Relaxed point defects in Ac6O5I6 (Pmm2)

Each is one defect in a periodic cell, named by the atoms that it adds and removes. Nearby atoms may have rearranged, and its site needn't be the most stable one. Unless it was free, the lattice is the bulk crystal's, which may come from another functional.

One Ac vacancy (Ac17I18O15, charge -3), loosely relaxed in r2SCAN+rVV10:
50
Lattice="-4.3043 0 8.9392 -8.6086 0 -8.9392 -4.3043 -12.9485 0" pbc="T T T"
I -10.782 -8.619 -7.174
I -10.772 -4.294 -7.106
I -12.912 -10.806 -4.374
I -8.565 -10.806 -4.395
I -12.922 -6.389 -4.381
I -8.614 -2.199 -4.407
I -8.616 -6.484 -4.27
Ac -10.805 -8.715 -2.46
Ac -6.457 -8.694 -2.511
Ac -10.768 -4.262 -2.502
Ac -6.458 -4.248 -2.522
Ac -15.03 -12.905 -2.413
Ac -10.797 -12.898 -2.424
O -12.914 -8.267 -1.469
O -15.341 -10.789 -1.419
O -10.497 -10.785 -1.418
O -8.608 -0.282 -1.445
O -12.925 -4.342 -1.257
O -8.599 -4.323 -1.273
O -4.303 -4.336 -1.262
O -6.455 -10.794 -1.241
O -8.554 -8.573 -1.24
O -4.357 -8.573 -1.236
O -10.803 -2.208 -1.219
O -6.415 -2.202 -1.233
O -2.152 -2.18 -1.24
O -4.261 -0.04 -1.222
Ac -8.645 -10.777 -0.001
Ac -4.276 -10.78 0.003
Ac -12.894 -6.499 0.043
Ac -8.602 -6.47 0.005
Ac -4.329 -6.478 0.024
Ac -12.912 -2.167 0.007
Ac -4.31 -2.162 -0.005
Ac -8.608 -2.123 -0.017
I -10.778 -0.022 1.749
I -6.436 -0.034 1.746
I -10.733 -8.602 1.76
I -10.744 -4.322 1.848
I -6.465 -4.302 1.84
I -2.154 -0.022 1.836
I -6.468 -8.634 1.856
I -8.648 -10.807 4.538
I -8.608 -2.129 4.594
I -4.3 -2.126 4.609
I -8.605 -6.473 4.684
Ac -6.453 -4.272 6.432
Ac -10.762 -12.942 6.482
Ac -6.411 -8.722 6.48
O -4.351 -0.043 7.723

One O vacancy (Ac18I18O14, charge -2), loosely relaxed in r2SCAN+rVV10:
50
Lattice="-4.3043 0 8.9392 -8.6086 0 -8.9392 -4.3043 -12.9485 0" pbc="T T T"
I -10.739 -8.663 -7.053
I -10.774 -4.265 -7.085
I -12.914 -6.488 -4.462
I -8.593 -10.883 -4.357
I -8.592 -6.439 -4.387
I -12.918 -10.819 -4.331
I -8.61 -2.107 -4.334
Ac -6.45 -8.659 -2.566
Ac -10.705 -8.643 -2.615
Ac -10.765 -4.311 -2.559
Ac -15.067 -12.939 -2.472
Ac -10.759 -12.938 -2.475
Ac -6.453 -4.306 -2.545
O -12.914 -12.946 -1.255
O -8.598 -8.626 -1.302
O -4.314 -8.623 -1.281
O -12.907 -4.32 -1.287
O -8.611 -4.324 -1.29
O -4.298 -4.331 -1.284
O -10.759 -2.165 -1.251
O -6.456 -2.163 -1.251
O -8.608 -12.947 -1.246
O -15.057 -10.78 -1.241
O -10.77 -10.781 -1.248
O -6.452 -10.784 -1.241
O -2.146 -2.17 -1.242
Ac -12.91 -10.802 0.008
Ac -8.619 -10.755 -0.034
Ac -4.295 -10.754 -0.021
Ac -8.614 -6.478 -0.001
Ac -4.303 -6.477 0.031
Ac -12.907 -2.192 -0.028
Ac -8.61 -2.189 -0.036
Ac -4.304 -2.192 -0.035
Ac -12.905 -6.438 0.058
I -6.454 -12.947 1.791
I -6.477 -8.655 1.849
I -6.463 -4.289 1.847
I -10.769 -0.006 1.803
I -6.438 -0.012 1.791
I -10.769 -8.664 1.882
I -10.738 -4.272 1.856
I -8.615 -10.875 4.585
I -8.622 -6.45 4.558
I -8.603 -2.12 4.604
I -4.302 -2.122 4.6
Ac -6.51 -8.643 6.353
Ac -6.446 -4.312 6.389
Ac -6.452 -0.003 6.476
O -8.603 -12.946 7.702

One O vacancy (Ac18I18O14, charge -1, atomic moments summing to 0.3 μB), relaxed in r2SCAN+rVV10:
50
Lattice="-4.3043 0 8.9392 -8.6086 0 -8.9392 -4.3043 -12.9485 0" pbc="T T T"
I -10.743 -8.657 -7.092
I -10.781 -4.269 -7.092
I -8.59 -10.866 -4.364
I -12.915 -6.484 -4.388
I -12.913 -10.818 -4.337
I -8.593 -6.448 -4.343
I -8.609 -2.121 -4.344
Ac -10.707 -8.665 -2.605
Ac -6.452 -8.674 -2.559
Ac -15.067 -12.945 -2.483
Ac -10.758 -12.942 -2.485
Ac -10.765 -4.293 -2.549
Ac -6.455 -4.281 -2.546
O -15.057 -10.78 -1.257
O -10.77 -10.779 -1.26
O -6.453 -10.784 -1.252
O -8.603 -8.621 -1.294
O -4.307 -8.619 -1.281
O -12.908 -4.322 -1.271
O -8.608 -4.329 -1.281
O -4.303 -4.334 -1.276
O -10.759 -2.165 -1.256
O -6.456 -2.162 -1.256
O -8.609 0 -1.258
O -4.305 0.001 -1.251
O -2.148 -2.17 -1.249
Ac -12.911 -10.82 0.007
Ac -8.617 -10.767 -0.031
Ac -4.296 -10.767 -0.022
Ac -8.616 -6.475 0
Ac -4.292 -6.475 0.023
Ac -12.909 -2.178 -0.019
Ac -8.609 -2.18 -0.031
Ac -4.304 -2.181 -0.028
Ac -12.911 -6.424 0.059
I -6.453 -12.944 1.798
I -10.769 -8.655 1.846
I -6.472 -8.656 1.836
I -10.734 -4.271 1.845
I -6.463 -4.291 1.829
I -10.77 -0.003 1.808
I -6.438 -0.014 1.797
I -8.618 -10.865 4.572
I -8.618 -6.451 4.604
I -8.601 -2.126 4.596
I -4.306 -2.135 4.595
Ac -6.506 -8.664 6.353
Ac -6.448 -4.298 6.403
Ac -6.453 -0.005 6.467
O -4.299 0.001 7.695

One I vacancy (Ac18I17O15, charge +1), loosely relaxed in r2SCAN+rVV10:
50
Lattice="-4.3043 0 8.9392 -8.6086 0 -8.9392 -4.3043 -12.9485 0" pbc="T T T"
I -10.784 -8.667 -7.111
I -10.758 -4.327 -7.121
I -8.631 -10.814 -4.365
I -8.607 -2.082 -4.37
I -12.905 -6.51 -4.292
I -8.61 -6.458 -4.292
Ac -6.456 -8.689 -2.567
Ac -10.739 -8.643 -2.516
Ac -10.754 -4.264 -2.532
Ac -6.451 -4.259 -2.542
Ac -10.795 -0.031 -2.494
Ac -6.412 -0.029 -2.474
O -12.913 -12.928 -1.322
O -15.044 -10.79 -1.323
O -10.77 -10.788 -1.303
O -6.457 -10.794 -1.278
O -12.914 -8.632 -1.333
O -8.599 -8.614 -1.273
O -4.302 -8.618 -1.295
O -12.91 -4.353 -1.265
O -8.609 -4.323 -1.272
O -4.298 -4.333 -1.268
O -10.766 -2.154 -1.259
O -2.148 -2.165 -1.253
O -6.445 -2.154 -1.248
O -4.297 -0.011 -1.248
Ac -4.3 -10.783 -0.06
Ac -12.913 -10.79 -0.038
Ac -8.602 -10.782 -0.027
Ac -12.912 -6.476 0.014
Ac -8.595 -6.477 0.002
Ac -4.308 -6.486 -0.008
Ac -12.919 -2.174 -0.003
Ac -8.606 -2.159 -0.023
Ac -4.292 -2.176 0.005
I -15.08 -12.915 1.816
I -10.762 -12.939 1.796
I -6.418 -12.912 1.839
I -10.767 -8.636 1.798
I -10.756 -4.312 1.806
I -6.457 -4.316 1.818
I -6.417 -8.679 1.858
I -8.591 -10.821 4.568
I -8.614 -6.463 4.643
I -4.306 -2.158 4.567
I -8.602 -2.141 4.564
Ac -6.465 -8.645 6.4
Ac -6.464 -4.261 6.405
Ac -6.457 -0.012 6.435
O -4.301 -0.016 7.67

One I vacancy (Ac18I17O15, charge +3), loosely relaxed in r2SCAN+rVV10:
50
Lattice="-4.3043 0 8.9392 -8.6086 0 -8.9392 -4.3043 -12.9485 0" pbc="T T T"
I -10.787 -8.579 -7.115
I -10.786 -4.382 -7.115
I -12.908 -10.775 -4.374
I -8.609 -10.817 -4.379
I -8.598 -2.126 -4.38
I -8.647 -6.476 -4.252
Ac -10.717 -8.78 -2.558
Ac -6.46 -8.771 -2.602
Ac -10.718 -4.172 -2.559
Ac -6.461 -4.181 -2.597
Ac -10.758 -0.006 -2.484
Ac -6.45 -0.003 -2.478
O -12.917 -8.518 -1.37
O -12.913 -4.436 -1.37
O -15.067 -10.768 -1.268
O -10.754 -10.765 -1.254
O -6.456 -10.778 -1.265
O -8.596 -8.578 -1.278
O -4.308 -8.587 -1.305
O -8.598 -4.373 -1.277
O -4.309 -4.367 -1.301
O -10.753 -2.184 -1.256
O -6.456 -2.176 -1.258
O -2.154 -2.189 -1.262
O -12.912 -12.939 -1.235
O -4.301 -0.002 -1.233
Ac -12.914 -10.786 -0.002
Ac -8.595 -10.796 0.023
Ac -4.313 -10.796 0.009
Ac -12.928 -6.477 -0.005
Ac -8.595 -6.476 0.001
Ac -4.294 -6.477 -0.05
Ac -12.914 -2.166 -0.002
Ac -8.596 -2.154 0.024
Ac -4.313 -2.16 0.019
I -15.064 -12.943 1.805
I -10.76 -12.943 1.821
I -10.756 -8.601 1.807
I -10.761 -4.353 1.812
I -2.138 -0.012 1.821
I -6.424 -8.579 1.862
I -6.428 -4.379 1.862
I -8.61 -10.835 4.551
I -4.293 -2.181 4.569
I -8.615 -2.131 4.551
I -8.58 -6.477 4.693
Ac -6.49 -8.787 6.359
Ac -6.491 -4.166 6.364
Ac -6.461 -0.001 6.453
O -4.303 -0.017 7.698

One I vacancy (Ac18I17O15, charge -1), loosely relaxed in r2SCAN+rVV10:
50
Lattice="-4.3043 0 8.9392 -8.6086 0 -8.9392 -4.3043 -12.9485 0" pbc="T T T"
I -10.782 -8.616 -7.095
I -10.781 -4.33 -7.094
I -12.908 -10.809 -4.378
I -8.612 -10.82 -4.364
I -8.615 -2.139 -4.363
I -8.619 -6.478 -4.277
Ac -6.457 -8.685 -2.552
Ac -10.808 -8.64 -2.559
Ac -10.811 -4.314 -2.556
Ac -6.457 -4.267 -2.556
Ac -10.762 -12.947 -2.494
Ac -10.758 -0.004 -2.488
O -15.058 -10.802 -1.258
O -10.763 -10.805 -1.266
O -6.455 -10.786 -1.267
O -8.607 -8.614 -1.283
O -4.303 -8.61 -1.286
O -8.606 -4.342 -1.285
O -4.301 -4.341 -1.291
O -10.762 -2.153 -1.258
O -6.452 -2.169 -1.267
O -2.147 -2.15 -1.26
O -8.603 -0.017 -1.266
O -4.302 -0.004 -1.27
O -12.91 -8.722 -1.215
O -12.913 -4.23 -1.218
Ac -12.91 -6.476 -0.122
Ac -12.911 -10.801 -0.002
Ac -8.623 -10.771 -0.048
Ac -4.287 -10.763 -0.045
Ac -8.631 -6.478 -0.009
Ac -4.28 -6.474 -0.005
Ac -12.913 -2.153 -0.001
Ac -8.622 -2.19 -0.045
Ac -4.287 -2.186 -0.047
I -6.466 -12.929 1.802
I -10.76 -8.639 1.815
I -6.435 -8.632 1.839
I -10.758 -4.316 1.817
I -10.757 0 1.821
I -6.436 -0.024 1.802
I -6.434 -4.323 1.85
I -8.597 -10.813 4.584
I -8.602 -2.135 4.574
I -4.301 -2.141 4.567
I -8.605 -6.475 4.654
Ac -6.403 -8.641 6.384
Ac -6.404 -4.31 6.379
Ac -6.451 -0.009 6.447
O -8.608 -12.94 7.674

One interstitial Ac atom (Ac19I18O15, charge +3, atomic moments summing to 0.8 μB), loosely relaxed in r2SCAN+rVV10:
52
Lattice="-4.3043 0 8.9392 -8.6086 0 -8.9392 -4.3043 -12.9485 0" pbc="T T T"
I -10.713 -8.603 -7.118
I -10.711 -4.366 -7.128
I -8.583 -10.845 -4.466
I -8.589 -2.123 -4.471
I -12.947 -10.863 -4.389
I -8.591 -6.477 -4.248
Ac -10.852 -8.845 -2.736
Ac -10.845 -4.105 -2.729
Ac -10.774 -12.937 -2.551
Ac -15.055 -12.943 -2.53
Ac -6.501 -8.896 -2.528
Ac -6.509 -4.067 -2.53
O -8.688 -8.751 -1.436
O -8.687 -4.205 -1.426
O -12.921 -12.932 -1.271
O -8.61 -12.931 -1.327
O -10.8 -10.794 -1.318
O -12.883 -8.586 -1.289
O -12.878 -4.37 -1.289
O -10.783 -2.155 -1.31
O -6.456 -10.868 -1.238
O -15.024 -10.815 -1.23
O -4.338 -8.67 -1.171
O -4.339 -4.289 -1.186
O -6.475 -2.086 -1.249
O -2.101 -2.147 -1.247
Ac -8.884 -6.48 -0.64
Ac -4.257 -10.89 0.002
Ac -12.884 -10.806 0.006
Ac -8.65 -10.839 -0.049
Ac -12.877 -6.48 -0.019
Ac -12.877 -2.153 0.005
Ac -8.646 -2.099 -0.038
Ac -4.259 -2.067 -0.036
Ac -4.327 -6.476 0.051
I -10.749 -12.86 1.824
I -10.52 -8.464 1.838
I -10.522 -4.475 1.84
I -2.142 -0.055 1.826
I -10.731 -0.033 1.843
I -6.295 -9.117 1.906
I -6.26 -3.779 1.916
Ac -7.633 -6.432 2.632
I -4.556 -6.481 4.51
I -8.586 -10.78 4.595
I -8.582 -2.184 4.587
I -4.314 -2.074 4.563
I -8.82 -6.489 5.437
Ac -6.43 -0.019 6.412
Ac -6.472 -8.761 6.505
Ac -6.465 -4.205 6.493
O -4.279 -0.035 7.669

One interstitial Ac atom (Ac19I18O15, charge +2, atomic moments summing to 0.4 μB), loosely relaxed in r2SCAN+rVV10:
52
Lattice="-4.3043 0 8.9392 -8.6086 0 -8.9392 -4.3043 -12.9485 0" pbc="T T T"
I -10.716 -8.625 -7.099
I -10.709 -4.354 -7.111
I -8.576 -10.844 -4.452
I -8.573 -2.124 -4.455
I -12.94 -10.883 -4.382
I -8.551 -6.475 -4.242
Ac -10.832 -8.824 -2.753
Ac -10.827 -4.13 -2.747
Ac -6.506 -8.835 -2.489
Ac -6.514 -4.123 -2.493
Ac -10.753 -0.005 -2.535
Ac -6.473 -0.004 -2.543
O -8.708 -8.746 -1.415
O -8.705 -4.209 -1.406
O -12.926 -12.939 -1.275
O -8.615 -12.93 -1.319
O -10.806 -10.803 -1.321
O -12.893 -8.614 -1.309
O -12.893 -4.34 -1.313
O -10.789 -2.153 -1.31
O -2.105 -2.133 -1.256
O -6.46 -10.855 -1.225
O -15.025 -10.824 -1.244
O -4.313 -8.683 -1.175
O -4.314 -4.273 -1.187
O -6.479 -2.097 -1.234
Ac -8.985 -6.478 -0.585
Ac -8.662 -10.827 -0.052
Ac -12.884 -6.478 -0.102
Ac -4.251 -10.884 -0.007
Ac -12.889 -10.801 -0.009
Ac -4.292 -6.476 0.028
Ac -12.883 -2.162 -0.007
Ac -8.657 -2.112 -0.041
Ac -4.257 -2.075 -0.036
I -10.749 -12.844 1.814
I -2.141 -0.07 1.812
I -10.733 -0.035 1.833
I -6.299 -9.193 1.913
I -10.52 -8.469 1.867
I -10.523 -4.465 1.866
I -6.276 -3.709 1.934
Ac -7.511 -6.455 2.576
I -4.532 -6.477 4.542
I -8.61 -10.776 4.612
I -8.614 -2.172 4.611
I -4.318 -2.054 4.567
I -8.8 -6.484 5.374
Ac -10.744 -12.944 6.419
Ac -6.478 -8.763 6.485
Ac -6.475 -4.193 6.473
O -4.281 -0.032 7.666

One interstitial O atom (Ac18I18O16, charge +2, atomic moments summing to 0.4 μB), loosely relaxed in r2SCAN+rVV10:
52
Lattice="-4.3043 0 8.9392 -8.6086 0 -8.9392 -4.3043 -12.9485 0" pbc="T T T"
I -10.745 -8.565 -7.152
I -10.744 -4.382 -7.156
I -12.871 -10.794 -4.364
I -8.609 -10.797 -4.386
I -8.592 -2.151 -4.383
I -12.891 -6.473 -4.228
I -8.608 -6.474 -4.2
Ac -15.044 -12.946 -2.525
Ac -10.722 -8.777 -2.541
Ac -6.471 -8.753 -2.509
Ac -10.721 -4.172 -2.541
Ac -6.469 -4.192 -2.508
Ac -6.436 -0.003 -2.511
O -8.583 -12.936 -1.287
O -15.033 -10.773 -1.3
O -10.762 -10.796 -1.277
O -6.43 -10.816 -1.292
O -8.616 -8.684 -1.289
O -12.891 -8.512 -1.251
O -12.89 -4.435 -1.255
O -8.615 -4.262 -1.289
O -2.12 -2.175 -1.303
O -10.758 -2.149 -1.281
O -6.433 -2.137 -1.278
O -8.597 -0.005 -1.274
O -4.269 -8.583 -1.242
O -4.269 -4.365 -1.243
Ac -12.902 -10.81 -0.021
Ac -8.58 -10.809 0.003
Ac -4.283 -10.816 -0.026
Ac -12.901 -2.14 -0.029
Ac -8.585 -2.14 0.011
Ac -4.278 -2.132 -0.018
Ac -12.939 -6.473 0.105
Ac -4.318 -6.474 0.063
Ac -8.71 -6.472 0.258
I -6.291 -8.744 1.738
I -6.291 -4.214 1.737
I -15.058 -12.934 1.814
I -10.747 -12.925 1.822
I -10.877 -8.641 1.787
I -10.872 -4.295 1.787
I -2.115 -0.038 1.812
O -8.318 -6.474 2.28
I -8.607 -10.782 4.552
I -8.611 -2.165 4.557
I -4.255 -2.162 4.575
I -8.681 -6.471 4.893
Ac -6.451 -8.732 6.377
Ac -6.454 -4.215 6.374
Ac -6.438 -0.002 6.402
O -4.285 -0.009 7.643

One interstitial O atom (Ac18I18O16, charge +4), loosely relaxed in r2SCAN+rVV10:
52
Lattice="-4.3043 0 8.9392 -8.6086 0 -8.9392 -4.3043 -12.9485 0" pbc="T T T"
I -10.789 -8.545 -7.167
I -10.789 -4.443 -7.173
I -12.885 -10.787 -4.399
I -8.634 -10.8 -4.427
I -8.625 -2.181 -4.42
I -12.9 -6.497 -4.243
I -8.597 -6.495 -4.222
Ac -6.508 -8.841 -2.569
Ac -6.506 -4.144 -2.558
Ac -10.721 -8.807 -2.544
Ac -10.722 -4.174 -2.55
Ac -10.76 -0.022 -2.545
Ac -6.458 -0.016 -2.529
O -15.046 -10.791 -1.311
O -10.789 -10.805 -1.295
O -6.451 -10.826 -1.303
O -8.614 -8.678 -1.287
O -8.618 -4.308 -1.288
O -10.785 -2.177 -1.301
O -6.451 -2.161 -1.289
O -2.133 -2.189 -1.31
O -8.619 -0.025 -1.279
O -4.299 -0.013 -1.292
O -4.29 -8.566 -1.227
O -12.932 -8.422 -1.244
O -12.931 -4.561 -1.238
O -4.282 -4.418 -1.224
Ac -12.919 -10.841 -0.014
Ac -8.61 -10.839 -0.003
Ac -4.301 -10.829 -0.031
Ac -8.614 -2.153 0.003
Ac -4.299 -2.154 -0.024
Ac -12.916 -2.145 -0.024
Ac -4.311 -6.493 0.064
Ac -12.903 -6.494 0.239
Ac -8.571 -6.499 0.46
I -10.892 -8.679 1.755
I -6.31 -8.644 1.758
I -10.879 -4.311 1.757
I -6.31 -4.335 1.751
I -10.771 -0.003 1.782
I -6.46 -0.018 1.797
I -2.143 -0.035 1.792
O -8.673 -6.506 2.468
I -8.611 -10.786 4.529
I -8.621 -2.192 4.525
I -4.283 -2.202 4.526
I -8.596 -6.49 5.058
Ac -6.441 -8.829 6.318
Ac -6.44 -4.153 6.32
Ac -6.456 -0.017 6.387
O -4.302 -0.02 7.64

One interstitial O atom (Ac18I18O16, charge -2), relaxed in r2SCAN+rVV10:
52
Lattice="-4.3043 0 8.9392 -8.6086 0 -8.9392 -4.3043 -12.9485 0" pbc="T T T"
I -10.745 -4.318 -7.095
I -10.777 -8.859 -6.445
I -8.535 -10.964 -4.328
I -13.009 -10.948 -4.314
I -12.942 -6.411 -4.304
I -8.568 -6.412 -4.269
I -8.603 -2.161 -4.343
Ac -10.738 -8.734 -2.705
Ac -6.479 -8.709 -2.597
Ac -10.775 -4.268 -2.53
Ac -6.439 -4.28 -2.498
Ac -6.476 -0.023 -2.453
Ac -10.77 -0.009 -2.437
O -12.753 -8.706 -1.475
O -4.452 -8.695 -1.401
O -10.748 -10.824 -1.284
O -8.62 -8.651 -1.315
O -12.904 -4.256 -1.324
O -8.615 -4.332 -1.258
O -4.311 -4.269 -1.296
O -15.081 -10.821 -1.247
O -6.469 -10.819 -1.243
O -10.753 -2.168 -1.225
O -6.473 -2.165 -1.217
O -2.153 -2.156 -1.213
O -8.614 -0.008 -1.208
O -4.31 -0.037 -1.238
O -15.033 -7.899 -0.296
Ac -13.104 -6.544 -0.158
Ac -12.941 -10.692 -0.069
Ac -4.07 -6.558 -0.084
Ac -8.627 -6.519 -0.065
Ac -8.623 -10.785 -0.045
Ac -4.284 -10.712 -0.023
Ac -12.916 -2.195 -0.002
Ac -8.618 -2.185 0.009
Ac -4.305 -2.196 0.001
I -10.784 -8.662 1.812
I -6.477 -8.65 1.801
I -10.797 -4.371 1.751
I -6.454 -4.368 1.771
I -10.763 -0.012 1.801
I -6.462 -0.001 1.786
I -2.152 -0.004 1.786
I -8.659 -2.129 4.534
I -4.267 -2.085 4.542
I -8.602 -10.857 4.571
I -8.642 -6.46 4.598
Ac -6.47 -4.203 6.324
Ac -6.465 -8.621 6.425
Ac -6.442 -0.018 6.5
O -4.306 -0.001 7.731

One interstitial O atom (Ac18I18O16, charge -4), loosely relaxed in r2SCAN+rVV10:
52
Lattice="-4.3043 0 8.9392 -8.6086 0 -8.9392 -4.3043 -12.9485 0" pbc="T T T"
I -10.766 -8.638 -7.136
I -10.767 -4.296 -7.085
I -8.592 -2.081 -4.35
I -12.843 -10.967 -4.269
I -8.687 -10.987 -4.324
I -12.867 -6.385 -4.335
I -8.673 -6.359 -4.336
Ac -6.463 -8.67 -2.7
Ac -10.777 -8.658 -2.612
Ac -10.752 -4.265 -2.514
Ac -6.478 -4.291 -2.529
Ac -10.729 -12.946 -2.358
Ac -10.759 -0.007 -2.444
O -8.597 -8.628 -1.634
O -12.962 -8.639 -1.358
O -4.273 -8.629 -1.402
O -15.068 -10.785 -1.287
O -6.429 -10.744 -1.286
O -12.915 -4.293 -1.269
O -4.312 -4.328 -1.297
O -8.607 -4.202 -1.35
O -10.784 -10.754 -1.204
O -6.448 -2.186 -1.186
O -2.144 -2.179 -1.22
O -10.78 -2.134 -1.191
O -4.282 -0.1 -1.236
O -8.621 -0.026 -1.199
Ac -4.308 -10.71 -0.076
Ac -4.304 -6.527 -0.05
Ac -12.921 -10.725 -0.036
Ac -8.61 -6.659 0.032
Ac -12.93 -6.51 -0.033
Ac -12.928 -2.183 -0.007
Ac -8.612 -2.206 0.003
Ac -4.294 -2.204 -0.004
Ac -8.596 -10.517 0.072
O -8.594 -8.568 1.101
I -15.084 -12.942 1.769
I -6.444 -12.941 1.773
I -10.776 -4.318 1.819
I -6.449 -4.332 1.824
I -6.456 -0.009 1.78
I -5.844 -8.739 2.142
I -11.355 -8.704 2.151
I -8.598 -10.872 4.529
I -8.597 -6.465 4.505
I -8.614 -2.138 4.592
I -4.308 -2.088 4.603
Ac -6.437 -8.671 6.271
Ac -6.452 -4.315 6.407
Ac -10.798 -12.935 6.515
O -4.314 -0.007 7.695

One interstitial O atom (Ac18I18O16, charge +1, atomic moments summing to 0.3 μB), relaxed in r2SCAN+rVV10:
52
Lattice="-4.3043 0 8.9392 -8.6086 0 -8.9392 -4.3043 -12.9485 0" pbc="T T T"
I -10.748 -4.376 -7.156
I -10.75 -8.572 -7.15
I -12.88 -10.788 -4.362
I -8.605 -10.8 -4.392
I -8.595 -2.146 -4.391
I -12.903 -6.477 -4.223
I -8.585 -6.472 -4.231
Ac -10.742 -12.947 -2.497
Ac -10.713 -8.737 -2.511
Ac -6.465 -8.749 -2.519
Ac -10.713 -4.213 -2.512
Ac -6.463 -4.197 -2.513
Ac -10.742 -0.005 -2.509
O -8.585 -12.935 -1.271
O -15.04 -10.789 -1.292
O -10.765 -10.8 -1.271
O -6.425 -10.814 -1.278
O -8.592 -8.738 -1.311
O -12.914 -8.553 -1.268
O -12.914 -4.395 -1.267
O -8.592 -4.21 -1.311
O -2.127 -2.157 -1.293
O -10.764 -2.146 -1.278
O -6.424 -2.134 -1.268
O -8.597 -0.008 -1.265
O -4.266 -8.629 -1.245
O -4.264 -4.319 -1.242
Ac -12.902 -10.8 -0.014
Ac -8.589 -10.798 0.009
Ac -4.282 -10.806 -0.011
Ac -4.296 -6.476 -0.033
Ac -12.901 -2.148 -0.022
Ac -8.592 -2.15 0.01
Ac -4.28 -2.14 -0.006
Ac -12.893 -6.475 0.062
Ac -8.588 -6.474 0.223
I -15.054 -12.931 1.818
I -10.746 -12.942 1.83
I -10.87 -8.692 1.758
I -6.307 -8.694 1.76
I -10.867 -4.255 1.759
I -6.305 -4.259 1.761
I -2.123 -0.023 1.83
O -8.589 -6.474 2.235
I -8.598 -10.782 4.554
I -8.602 -2.165 4.555
I -4.271 -2.168 4.573
I -8.592 -6.476 4.973
Ac -10.744 -12.943 6.425
Ac -6.441 -8.747 6.377
Ac -6.443 -4.202 6.378
O -4.287 -0.004 7.657

One interstitial O atom (Ac18I18O16, charge +3, atomic moments summing to 0.3 μB), loosely relaxed in r2SCAN+rVV10:
52
Lattice="-4.3043 0 8.9392 -8.6086 0 -8.9392 -4.3043 -12.9485 0" pbc="T T T"
I -10.779 -8.585 -7.142
I -10.777 -4.396 -7.143
I -12.905 -10.799 -4.381
I -8.627 -10.842 -4.423
I -8.614 -2.138 -4.419
I -12.901 -6.492 -4.218
I -8.629 -6.492 -4.164
Ac -6.515 -8.87 -2.563
Ac -10.72 -8.817 -2.555
Ac -10.718 -4.163 -2.56
Ac -6.517 -4.118 -2.553
Ac -10.754 -0.01 -2.538
Ac -6.454 -0.01 -2.521
O -6.448 -10.858 -1.295
O -15.044 -10.783 -1.311
O -10.774 -10.812 -1.279
O -8.613 -8.708 -1.29
O -4.303 -8.609 -1.25
O -12.883 -8.501 -1.26
O -12.88 -4.484 -1.263
O -8.618 -4.278 -1.285
O -10.771 -2.165 -1.291
O -2.131 -2.204 -1.311
O -6.453 -2.134 -1.277
O -8.615 -0.018 -1.279
O -4.294 -0.011 -1.293
O -4.303 -4.374 -1.25
Ac -12.92 -10.832 -0.019
Ac -8.597 -10.844 0.01
Ac -4.293 -10.84 -0.027
Ac -4.249 -6.493 0.009
Ac -12.914 -2.154 -0.032
Ac -8.61 -2.142 0.016
Ac -4.289 -2.147 -0.013
Ac -12.978 -6.491 0.126
Ac -8.725 -6.495 0.426
I -6.307 -8.687 1.697
I -6.31 -4.313 1.691
I -10.908 -8.659 1.802
I -10.907 -4.32 1.802
I -10.77 -0.008 1.802
I -6.458 -0.006 1.818
I -2.133 -0.04 1.807
O -8.391 -6.498 2.408
I -8.603 -10.786 4.522
I -8.613 -2.201 4.525
I -4.289 -2.186 4.55
I -8.797 -6.497 5.065
Ac -6.46 -8.767 6.355
Ac -6.462 -4.219 6.354
Ac -6.452 -0.037 6.389
O -4.297 -0.03 7.631

One interstitial O atom (Ac18I18O16, charge -3, atomic moments summing to 0.3 μB), loosely relaxed in r2SCAN+rVV10:
52
Lattice="-4.3043 0 8.9392 -8.6086 0 -8.9392 -4.3043 -12.9485 0" pbc="T T T"
I -10.765 -8.641 -7.153
I -10.769 -4.306 -7.115
I -8.597 -2.094 -4.355
I -12.85 -10.954 -4.28
I -8.69 -10.997 -4.335
I -12.866 -6.38 -4.289
I -8.675 -6.346 -4.314
Ac -6.466 -8.688 -2.712
Ac -10.768 -8.682 -2.622
Ac -10.748 -4.254 -2.496
Ac -6.482 -4.276 -2.513
Ac -10.758 -0.008 -2.45
Ac -6.427 0.001 -2.367
O -8.594 -8.631 -1.641
O -4.279 -8.621 -1.392
O -15.067 -10.78 -1.3
O -6.426 -10.74 -1.307
O -12.948 -8.627 -1.342
O -12.919 -4.303 -1.253
O -4.305 -4.331 -1.283
O -8.608 -4.202 -1.335
O -10.785 -10.745 -1.22
O -6.448 -2.183 -1.193
O -2.144 -2.177 -1.229
O -10.779 -2.135 -1.2
O -4.283 -0.098 -1.246
O -8.621 -0.022 -1.199
Ac -4.311 -10.72 -0.078
Ac -4.309 -6.529 -0.053
Ac -12.919 -10.733 -0.033
Ac -8.601 -6.668 0.034
Ac -12.924 -6.514 -0.026
Ac -12.927 -2.174 -0.002
Ac -8.61 -2.196 0.011
Ac -4.295 -2.189 0.002
Ac -8.592 -10.533 0.066
O -8.612 -8.58 1.09
I -15.086 -12.94 1.771
I -6.443 -12.94 1.775
I -10.772 -4.322 1.808
I -6.448 -4.34 1.809
I -6.455 -0.004 1.786
I -5.86 -8.718 2.12
I -11.36 -8.694 2.164
I -8.59 -10.867 4.523
I -8.595 -6.457 4.553
I -8.617 -2.156 4.58
I -4.306 -2.111 4.596
Ac -6.438 -8.679 6.291
Ac -6.453 -4.289 6.416
Ac -10.795 -12.939 6.505
O -4.313 -0.007 7.691
